Relaxed structures from a DFT study of B on Si's site next to B on Si's site in SiC (P63mc)

They can include metastable forms and reference structures, such as a clean host or a free molecule. Learned potentials proposed many of the starting structures, and made any amorphous part.

A periodic cell (B2C200Si198, charge -2), relaxed in r2SCAN:
400
Lattice="15.3893 0 0 -7.6947 13.3275 0 0 0 20.1545" pbc="T T T"
Si 0.002 0.002 0.005
Si 3.081 0.01 0.01
Si 6.151 0.008 0.009
Si 9.231 -0.001 0.003
Si -1.535 2.668 0.004
Si 1.549 2.678 0.013
Si 7.687 2.67 0.007
Si 10.77 2.667 0.003
Si -3.076 5.332 0.005
Si 0.015 5.334 0.013
Si 9.223 5.331 0.009
Si -1.529 7.995 0.01
Si 7.68 7.988 0.015
Si 10.77 7.996 0.006
Si -3.077 10.663 0.006
Si 0.004 10.655 0.009
Si 3.077 10.654 0.007
Si 6.15 10.653 0.009
Si 9.231 10.661 0.006
Si 4.616 13.326 0.003
Si 4.612 2.698 0.054
Si 3.102 5.345 0.1
Si 6.128 5.322 0.053
Si 1.564 7.977 0.054
Si 4.595 7.977 0.053
C -0.001 0.002 1.891
C 3.082 0.019 1.894
C 6.151 0.016 1.894
C 9.234 0 1.89
C 12.31 -0.001 1.89
C -1.537 2.667 1.89
C 1.545 2.684 1.893
C 7.693 2.667 1.889
C 10.771 2.665 1.89
C 4.61 2.786 1.93
C -3.077 5.329 1.891
C 0.019 5.328 1.893
C 6.058 5.277 1.93
C 9.215 5.327 1.893
C 1.639 7.931 1.93
C 4.521 7.939 1.93
C -1.521 7.992 1.894
C 7.664 7.979 1.897
C 10.769 7.994 1.893
C 6.143 10.648 1.893
C -3.076 10.663 1.893
C 0.012 10.65 1.894
C 3.078 10.66 1.889
C 9.229 10.661 1.893
C 3.18 5.39 1.976
Si 0.013 1.791 2.518
Si 3.103 1.83 2.515
Si 6.124 1.827 2.515
Si 9.225 1.78 2.518
Si 12.313 1.778 2.518
Si -1.521 4.448 2.518
Si 7.637 4.448 2.516
Si 10.762 4.445 2.518
Si 1.619 4.489 2.515
B 4.597 4.489 2.517
Si -3.069 7.108 2.518
Si 0.058 7.104 2.515
B 3.108 7.068 2.517
Si 6.077 7.063 2.516
Si 9.213 7.104 2.517
Si 1.566 9.721 2.515
Si 4.593 9.721 2.516
Si -4.618 9.773 2.518
Si -1.53 9.769 2.517
Si 7.68 9.759 2.517
Si -6.152 12.448 2.518
Si -3.078 12.449 2.517
Si -0.002 12.438 2.518
Si 3.076 12.43 2.518
Si 6.152 12.429 2.518
C 4.619 4.447 4.3
C 3.082 7.108 4.3
C 0.001 1.779 4.415
C 3.077 1.781 4.413
C 6.156 1.78 4.413
C 9.233 1.777 4.415
C 12.312 1.777 4.415
C -1.537 4.443 4.415
C 1.54 4.443 4.412
C 7.693 4.441 4.414
C 10.771 4.443 4.415
C -3.077 7.108 4.415
C 0.003 7.106 4.413
C 6.151 7.106 4.413
C 9.231 7.108 4.415
C -4.617 9.774 4.415
C -1.538 9.773 4.414
C 1.542 9.772 4.413
C 4.614 9.773 4.414
C 7.693 9.772 4.415
C -6.155 12.44 4.415
C -3.078 12.441 4.414
C 0 12.439 4.415
C 3.077 12.439 4.415
C 6.155 12.438 4.415
Si 3.107 5.348 4.949
Si 0 0.003 5.032
Si 3.079 0.012 5.029
Si 6.155 0.009 5.028
Si 9.233 0 5.032
Si -1.536 2.668 5.033
Si 1.545 2.678 5.026
Si 4.615 2.708 4.989
Si 7.688 2.67 5.029
Si 10.771 2.666 5.033
Si -3.076 5.33 5.032
Si 0.013 5.331 5.026
Si 6.123 5.318 4.991
Si 9.224 5.328 5.029
Si -1.529 7.992 5.029
Si 1.575 7.975 4.989
Si 4.589 7.975 4.991
Si 7.68 7.988 5.026
Si 10.77 7.994 5.032
Si -3.076 10.664 5.032
Si 0.008 10.658 5.028
Si 3.078 10.655 5.029
Si 6.148 10.655 5.029
Si 9.23 10.662 5.032
Si 4.616 13.326 5.033
C 0 0 6.926
C 3.078 0.002 6.924
C 6.156 0.002 6.924
C 9.233 0 6.927
C 12.311 0 6.927
C -1.539 2.666 6.927
C 1.539 2.667 6.923
C 4.617 2.674 6.906
C 7.695 2.666 6.925
C 10.772 2.666 6.927
C -3.078 5.331 6.926
C 0.001 5.331 6.923
C 3.084 5.335 6.89
C 6.15 5.328 6.908
C 9.232 5.331 6.924
C -4.617 7.997 6.926
C -1.538 7.996 6.924
C 1.546 7.993 6.906
C 4.611 7.994 6.908
C 7.692 7.996 6.922
C -6.156 10.662 6.926
C -3.078 10.662 6.925
C 0.001 10.662 6.924
C 3.078 10.662 6.925
C 6.155 10.662 6.924
Si 4.616 0.9 7.541
Si 3.082 3.566 7.532
Si 6.15 3.559 7.542
Si 1.551 6.218 7.532
Si 4.612 6.217 7.533
Si 7.685 6.215 7.541
Si 0.01 8.879 7.541
Si 3.079 8.878 7.542
Si 6.147 8.879 7.541
Si 1.54 0.893 7.55
Si 7.693 0.891 7.552
Si 10.772 0.888 7.554
Si 13.851 0.889 7.553
Si 0.004 3.556 7.55
Si 9.231 3.555 7.552
Si 12.312 3.555 7.553
Si -1.534 6.219 7.55
Si 10.77 6.219 7.552
Si -3.076 8.884 7.551
Si 9.23 8.883 7.551
Si 1.54 11.549 7.552
Si 4.616 11.548 7.552
Si 7.693 11.55 7.552
Si -4.617 11.553 7.551
Si -1.537 11.552 7.55
C 4.617 0.892 9.446
C 3.078 3.557 9.442
C 6.155 3.555 9.447
C 1.541 6.219 9.442
C 4.616 6.22 9.443
C 7.693 6.219 9.447
C 0.002 8.884 9.446
C 3.078 8.885 9.447
C 6.154 8.884 9.447
C 1.539 0.889 9.451
C 7.695 0.889 9.452
C 10.772 0.889 9.453
C 13.85 0.889 9.453
C 0 3.554 9.451
C 9.233 3.554 9.452
C 12.311 3.554 9.453
C -1.539 6.22 9.451
C 10.772 6.22 9.452
C -3.078 8.885 9.452
C 9.233 8.885 9.451
C -4.617 11.551 9.452
C -1.539 11.551 9.451
C 1.539 11.551 9.452
C 4.617 11.551 9.452
C 7.694 11.551 9.452
Si 0.001 0 10.074
Si 3.079 0.002 10.071
Si 6.154 0.002 10.071
Si 9.232 0 10.074
Si 12.311 -0.001 10.074
Si -1.538 2.667 10.074
Si 1.542 2.669 10.069
Si 4.615 2.669 10.068
Si 7.692 2.667 10.072
Si 10.772 2.666 10.074
Si -3.077 5.332 10.074
Si 0.004 5.333 10.069
Si 3.079 5.332 10.066
Si 6.153 5.332 10.068
Si 9.231 5.332 10.072
Si -4.617 7.997 10.073
Si -1.537 7.997 10.071
Si 1.541 7.994 10.068
Si 4.615 7.994 10.068
Si 7.692 7.995 10.069
Si -6.156 10.662 10.073
Si -3.078 10.663 10.073
Si 0 10.66 10.071
Si 3.078 10.659 10.072
Si 6.155 10.66 10.072
C 0 0 11.966
C 3.078 0.001 11.965
C 6.155 0.001 11.965
C 9.233 0 11.966
C 12.311 0 11.966
C -1.539 2.666 11.966
C 1.54 2.667 11.963
C 4.616 2.666 11.963
C 7.694 2.666 11.965
C 10.772 2.666 11.966
C -3.078 5.332 11.966
C 0.001 5.332 11.963
C 3.078 5.331 11.962
C 6.155 5.331 11.963
C 9.233 5.332 11.965
C -4.617 7.997 11.966
C -1.538 7.997 11.965
C 1.539 7.996 11.963
C 4.616 7.996 11.963
C 7.694 7.996 11.964
C -6.156 10.662 11.966
C -3.078 10.662 11.966
C 0 10.661 11.965
C 3.078 10.661 11.965
C 6.156 10.661 11.965
Si 0.002 1.778 12.597
Si 3.078 1.779 12.597
Si 6.154 1.778 12.597
Si 9.232 1.778 12.597
Si 12.312 1.777 12.597
Si -1.537 4.444 12.597
Si 1.54 4.444 12.596
Si 4.616 4.443 12.596
Si 7.693 4.444 12.597
Si 10.772 4.444 12.597
Si -3.077 7.109 12.598
Si 0.001 7.108 12.597
Si 3.078 7.107 12.596
Si 6.154 7.108 12.596
Si 9.232 7.109 12.597
Si -4.617 9.774 12.598
Si -1.539 9.773 12.597
Si 1.539 9.772 12.597
Si 4.616 9.772 12.597
Si 7.694 9.772 12.597
Si -6.155 12.44 12.598
Si -3.078 12.44 12.597
Si -0.001 12.439 12.597
Si 3.077 12.438 12.597
Si 6.156 12.438 12.597
C 0.001 1.778 14.494
C 3.078 1.778 14.494
C 6.154 1.778 14.494
C 9.233 1.777 14.493
C 12.312 1.777 14.493
C -1.538 4.444 14.494
C 1.54 4.443 14.493
C 4.616 4.443 14.492
C 7.693 4.443 14.493
C 10.772 4.444 14.494
C -3.077 7.109 14.494
C 0 7.108 14.494
C 3.078 7.108 14.492
C 6.155 7.108 14.493
C 9.232 7.109 14.495
C -4.617 9.774 14.494
C -1.539 9.773 14.494
C 1.538 9.772 14.494
C 4.616 9.773 14.493
C 7.694 9.773 14.495
C -6.155 12.439 14.494
C -3.078 12.439 14.494
C -0.001 12.439 14.494
C 3.077 12.438 14.493
C 6.156 12.438 14.494
Si 0.001 0.001 15.12
Si 3.079 0.002 15.123
Si 6.154 0.001 15.122
Si 9.233 0 15.119
Si 12.311 0 15.119
Si -1.538 2.666 15.119
Si 1.541 2.668 15.124
Si 4.615 2.668 15.124
Si 7.693 2.667 15.121
Si 10.772 2.666 15.119
Si -3.077 5.332 15.12
Si 0.003 5.332 15.124
Si 3.078 5.332 15.125
Si 6.154 5.331 15.124
Si 9.231 5.332 15.122
Si -4.618 7.997 15.121
Si -1.537 7.997 15.123
Si 1.54 7.995 15.124
Si 4.616 7.995 15.124
Si 7.692 7.995 15.124
Si -6.156 10.662 15.121
Si -3.078 10.662 15.121
Si 0 10.66 15.122
Si 3.078 10.66 15.121
Si 6.155 10.66 15.122
C 0.001 0 17.007
C 3.079 0.002 17.011
C 6.153 0.002 17.01
C 9.233 0 17.006
C 12.311 0 17.006
C -1.538 2.666 17.006
C 1.542 2.669 17.011
C 4.615 2.669 17.01
C 7.693 2.667 17.007
C 10.772 2.666 17.006
C -3.078 5.332 17.007
C 0.004 5.333 17.011
C 3.079 5.332 17.008
C 6.153 5.331 17.008
C 9.23 5.332 17.01
C -4.618 7.997 17.009
C -1.536 7.997 17.011
C 1.541 7.993 17.01
C 4.615 7.994 17.008
C 7.691 7.995 17.013
C -6.156 10.662 17.009
C -3.078 10.662 17.009
C 0 10.66 17.01
C 3.077 10.66 17.007
C 6.155 10.659 17.01
Si 1.54 0.892 17.645
Si 7.693 0.89 17.642
Si 10.772 0.888 17.639
Si 13.851 0.889 17.64
Si 0.003 3.556 17.645
Si 9.231 3.554 17.642
Si 12.312 3.554 17.64
Si -1.535 6.219 17.645
Si 10.77 6.219 17.643
Si -3.076 8.884 17.644
Si 9.229 8.883 17.645
Si 1.539 11.549 17.642
Si 4.616 11.549 17.642
Si 7.693 11.55 17.643
Si -4.617 11.553 17.644
Si -1.538 11.551 17.645
Si 4.616 0.898 17.654
Si 3.08 3.564 17.661
Si 6.152 3.557 17.651
Si 1.548 6.217 17.661
Si 4.614 6.218 17.658
Si 7.686 6.216 17.654
Si 0.008 8.88 17.654
Si 3.078 8.88 17.651
Si 6.148 8.88 17.654
C 1.539 0.893 19.536
C 4.616 0.904 19.547
C 7.695 0.89 19.533
C 10.772 0.889 19.532
C 13.85 0.889 19.533
C 0.001 3.555 19.534
C 3.08 3.57 19.549
C 6.154 3.556 19.536
C 9.232 3.554 19.533
C 12.311 3.554 19.533
C -1.536 6.218 19.536
C 1.553 6.214 19.549
C 4.616 6.219 19.538
C 7.682 6.212 19.547
C 10.77 6.218 19.535
C -3.076 8.884 19.537
C 0.013 8.877 19.547
C 3.078 8.883 19.536
C 6.143 8.878 19.547
C 9.228 8.882 19.538
C 7.692 11.55 19.535
C -4.617 11.553 19.537
C -1.537 11.552 19.537
C 1.54 11.55 19.533
C 4.616 11.55 19.533
